Relaxed surfaces of Ca3Pd2Ga9 (Immm)

Miller indices refer to the conventional cell with roughly a = 4.2 Å, b = 9.8 Å, c = 12.3 Å. A slab's termination, or an adsorbate's site, needn't be the most stable one. Unless it was free, the lattice is the bulk crystal's, which may come from another functional.

A (010) slab with Ca3Ga beyond the crystal's formula (Ca9Ga19Pd4), relaxed in r2SCAN+rVV10:
32
Lattice="4.2318 0 0 0 12.459 0 0 0 24.6642" pbc="T T F"
Ca 0 3.946 7.498
Ca 0 8.513 7.498
Ca 0 0 7.604
Ga 2.116 6.23 7.711
Ga 2.116 2.009 8.621
Ga 2.116 10.45 8.621
Pd 0 6.23 9.558
Ga 2.116 4.54 9.668
Ga 2.116 7.919 9.668
Ga 0 1.671 10.172
Ga 0 10.788 10.172
Pd 2.116 0 10.359
Ga 0 4.155 11.066
Ga 0 8.304 11.066
Ga 0 0 12.332
Ca 2.116 2.376 12.332
Ca 2.116 6.23 12.332
Ca 2.116 10.083 12.332
Ga 0 4.155 13.598
Ga 0 8.304 13.598
Pd 2.116 0 14.305
Ga 0 1.671 14.492
Ga 0 10.788 14.492
Ga 2.116 4.54 14.997
Ga 2.116 7.919 14.997
Pd 0 6.23 15.106
Ga 2.116 2.009 16.043
Ga 2.116 10.45 16.043
Ga 2.116 6.23 16.953
Ca 0 0 17.06
Ca 0 3.946 17.167
Ca 0 8.513 17.167

A (010) slab with CaGa3 beyond the crystal's formula (Ca7Ga21Pd4), relaxed in r2SCAN+rVV10:
32
Lattice="4.2318 0 0 0 12.459 0 0 0 24.6642" pbc="T T F"
Ca 0 3.806 7.553
Ca 0 8.653 7.553
Ga 2.116 6.23 7.66
Ga 0 0 7.757
Ga 2.116 1.794 8.538
Ga 2.116 10.665 8.538
Pd 0 6.23 9.564
Ga 2.116 4.582 9.664
Ga 2.116 7.877 9.664
Ga 0 1.598 10.215
Ga 0 10.861 10.215
Pd 2.116 0 10.378
Ga 0 4.12 11.036
Ga 0 8.339 11.036
Ga 0 0 12.332
Ca 2.116 2.382 12.332
Ca 2.116 6.23 12.332
Ca 2.116 10.077 12.332
Ga 0 4.12 13.628
Ga 0 8.339 13.628
Pd 2.116 0 14.287
Ga 0 1.598 14.449
Ga 0 10.861 14.449
Ga 2.116 4.582 15
Ga 2.116 7.877 15
Pd 0 6.23 15.1
Ga 2.116 1.794 16.126
Ga 2.116 10.665 16.126
Ga 0 0 16.907
Ga 2.116 6.23 17.005
Ca 0 3.806 17.111
Ca 0 8.653 17.111

A (010) slab with Ca4Ga2 beyond the crystal's formula (Ca16Ga38Pd8), relaxed in r2SCAN+rVV10:
62
Lattice="4.2318 0 0 0 24.918 0 0 0 24.6642" pbc="T T F"
Ca 0 3.99 7.474
Ca 0 20.928 7.474
Ca 0 0 7.564
Ca 0 8.616 7.593
Ca 0 16.302 7.593
Ga 2.116 6.28 7.692
Ga 2.116 18.638 7.692
Ga 2.116 2.042 8.585
Ga 2.116 22.876 8.585
Ga 2.116 10.527 8.728
Ga 2.116 14.391 8.728
Ga 2.116 4.531 9.642
Pd 0 6.193 9.612
Pd 0 18.726 9.612
Ga 2.116 20.387 9.642
Ga 2.116 7.821 9.708
Ga 2.116 17.097 9.708
Ga 0 10.926 10.101
Ga 0 13.992 10.101
Pd 2.116 0 10.238
Ga 0 1.628 10.158
Ga 0 23.29 10.158
Pd 2.116 12.459 10.518
Ga 0 8.362 11.019
Ga 0 16.556 11.019
Ga 0 4.095 11.059
Ga 0 20.823 11.059
Ga 0 0 12.332
Ca 2.116 2.316 12.332
Ca 2.116 6.147 12.332
Ca 2.116 10.052 12.332
Ga 0 12.459 12.332
Ca 2.116 14.866 12.332
Ca 2.116 18.771 12.332
Ca 2.116 22.602 12.332
Ga 0 4.095 13.605
Ga 0 8.362 13.646
Ga 0 16.556 13.646
Ga 0 20.823 13.605
Pd 2.116 12.459 14.146
Pd 2.116 0 14.426
Ga 0 1.628 14.506
Ga 0 23.29 14.506
Ga 0 10.926 14.563
Ga 0 13.992 14.563
Ga 2.116 4.531 15.022
Ga 2.116 7.821 14.957
Ga 2.116 17.097 14.957
Ga 2.116 20.387 15.022
Pd 0 6.193 15.053
Pd 0 18.726 15.053
Ga 2.116 10.527 15.936
Ga 2.116 14.391 15.936
Ga 2.116 2.042 16.079
Ga 2.116 22.876 16.079
Ga 2.116 6.28 16.972
Ga 2.116 18.638 16.972
Ca 0 0 17.1
Ca 0 8.616 17.071
Ca 0 16.302 17.071
Ca 0 3.99 17.19
Ca 0 20.928 17.19

A (010) slab with CaGa beyond the crystal's formula (Ca7Ga19Pd4), relaxed in r2SCAN+rVV10:
30
Lattice="4.2318 0 0 0 12.459 0 0 0 24.6642" pbc="T T F"
Ca 0 3.869 7.605
Ca 0 8.59 7.605
Ga 2.116 6.23 7.715
Ga 2.116 1.933 8.699
Ga 2.116 10.526 8.699
Ga 2.116 4.607 9.706
Pd 0 6.23 9.671
Ga 2.116 7.852 9.706
Ga 0 1.524 10.087
Ga 0 10.935 10.087
Pd 2.116 0 10.479
Ga 0 4.051 11.027
Ga 0 8.408 11.027
Ga 0 0 12.332
Ca 2.116 2.369 12.332
Ca 2.116 6.23 12.332
Ca 2.116 10.09 12.332
Ga 0 4.051 13.638
Ga 0 8.408 13.638
Pd 2.116 0 14.185
Ga 0 1.524 14.577
Ga 0 10.935 14.577
Ga 2.116 4.607 14.958
Pd 0 6.23 14.994
Ga 2.116 7.852 14.958
Ga 2.116 1.933 15.965
Ga 2.116 10.526 15.965
Ga 2.116 6.23 16.949
Ca 0 3.869 17.06
Ca 0 8.59 17.06

A (010) slab with Ca6 beyond the crystal's formula (Ca18Ga36Pd8), relaxed in r2SCAN+rVV10:
62
Lattice="8.4636 0 0 0 12.459 0 0 0 24.6642" pbc="T T F"
Ca 0.012 0 7.621
Ca 4.22 0 7.621
Ca 4.295 3.914 7.565
Ca 8.4 3.914 7.565
Ca 4.295 8.546 7.565
Ca 8.4 8.546 7.565
Ga 6.348 6.23 7.736
Ga 2.116 2.074 8.608
Ga 2.116 10.385 8.608
Ga 6.348 1.985 8.672
Ga 6.348 10.474 8.672
Ga 2.116 4.726 9.532
Ga 2.116 7.733 9.532
Pd 4.275 6.23 9.555
Pd 8.42 6.23 9.555
Ga 6.348 4.506 9.71
Ga 6.348 7.953 9.71
Ga 0.023 1.679 10.185
Ga 4.209 1.679 10.185
Ga 0.023 10.78 10.185
Ga 4.209 10.78 10.185
Pd 2.116 0 10.331
Pd 6.348 0 10.407
Ga 0.054 4.163 11.054
Ga 4.177 4.163 11.054
Ga 0.054 8.296 11.054
Ga 4.177 8.296 11.054
Ga 0 0 12.332
Ga 4.232 0 12.332
Ca 6.348 2.389 12.309
Ca 6.348 6.23 12.313
Ca 6.348 10.07 12.309
Ca 2.116 2.389 12.356
Ca 2.116 6.23 12.352
Ca 2.116 10.07 12.356
Ga 4.286 4.163 13.61
Ga 8.409 4.163 13.61
Ga 4.286 8.296 13.61
Ga 8.409 8.296 13.61
Pd 2.116 0 14.257
Pd 6.348 0 14.333
Ga 4.255 1.679 14.479
Ga 8.441 1.679 14.479
Ga 4.255 10.78 14.479
Ga 8.441 10.78 14.479
Ga 2.116 4.506 14.955
Ga 2.116 7.953 14.955
Ga 6.348 4.726 15.132
Pd 0.043 6.23 15.109
Pd 4.188 6.23 15.109
Ga 6.348 7.733 15.132
Ga 2.116 1.985 15.993
Ga 2.116 10.474 15.993
Ga 6.348 2.074 16.056
Ga 6.348 10.385 16.056
Ga 2.116 6.23 16.928
Ca 4.244 0 17.043
Ca 8.452 0 17.043
Ca 0.063 3.914 17.1
Ca 4.168 3.914 17.1
Ca 0.063 8.546 17.1
Ca 4.168 8.546 17.1

A (010) slab with Ga8 beyond the crystal's formula (Ca12Ga44Pd8), relaxed in r2SCAN+rVV10:
64
Lattice="4.2318 0 0 0 24.918 0 0 0 24.6642" pbc="T T F"
Ca 0 16.374 7.429
Ca 0 3.75 7.603
Ga 2.116 6.186 7.56
Ga 0 8.242 7.646
Ga 2.116 18.733 7.649
Ca 0 21.151 7.572
Ga 0 12.472 7.738
Ga 0 24.884 7.768
Ga 2.116 1.711 8.517
Ga 2.116 14.385 8.47
Ga 2.116 23.156 8.548
Ga 2.116 10.211 8.62
Pd 0 6.291 9.616
Ga 2.116 17.02 9.604
Pd 0 18.653 9.569
Ga 2.116 4.632 9.672
Ga 2.116 7.815 9.696
Ga 2.116 20.332 9.658
Pd 2.116 12.373 10.016
Ga 0 13.98 10.124
Ga 0 1.606 10.21
Ga 0 23.297 10.225
Ga 0 10.918 10.267
Pd 2.116 24.913 10.444
Ga 0 4.154 11.041
Ga 0 16.504 10.985
Ga 0 20.775 11.037
Ga 0 8.413 11.067
Ca 2.116 14.716 12.244
Ga 0 0 12.332
Ca 2.116 2.406 12.331
Ga 0 12.459 12.332
Ca 2.116 18.656 12.281
Ca 2.116 22.512 12.333
Ca 2.116 6.262 12.383
Ca 2.116 10.202 12.42
Ga 0 4.143 13.627
Ga 0 16.505 13.597
Ga 0 20.764 13.623
Ga 0 8.414 13.68
Pd 2.116 0.005 14.22
Ga 0 1.621 14.439
Ga 0 14 14.397
Ga 0 10.938 14.54
Ga 0 23.312 14.455
Pd 2.116 12.545 14.648
Ga 2.116 4.586 15.006
Ga 2.116 17.103 14.968
Pd 0 18.627 15.048
Ga 2.116 20.286 14.993
Pd 0 6.265 15.095
Ga 2.116 7.898 15.06
Ga 2.116 14.707 16.044
Ga 2.116 1.762 16.116
Ga 2.116 23.207 16.147
Ga 2.116 10.533 16.194
Ga 0 0.034 16.896
Ga 0 12.447 16.927
Ga 2.116 6.185 17.015
Ga 0 16.676 17.019
Ca 0 3.767 17.092
Ga 2.116 18.732 17.105
Ca 0 21.168 17.061
Ca 0 8.544 17.235
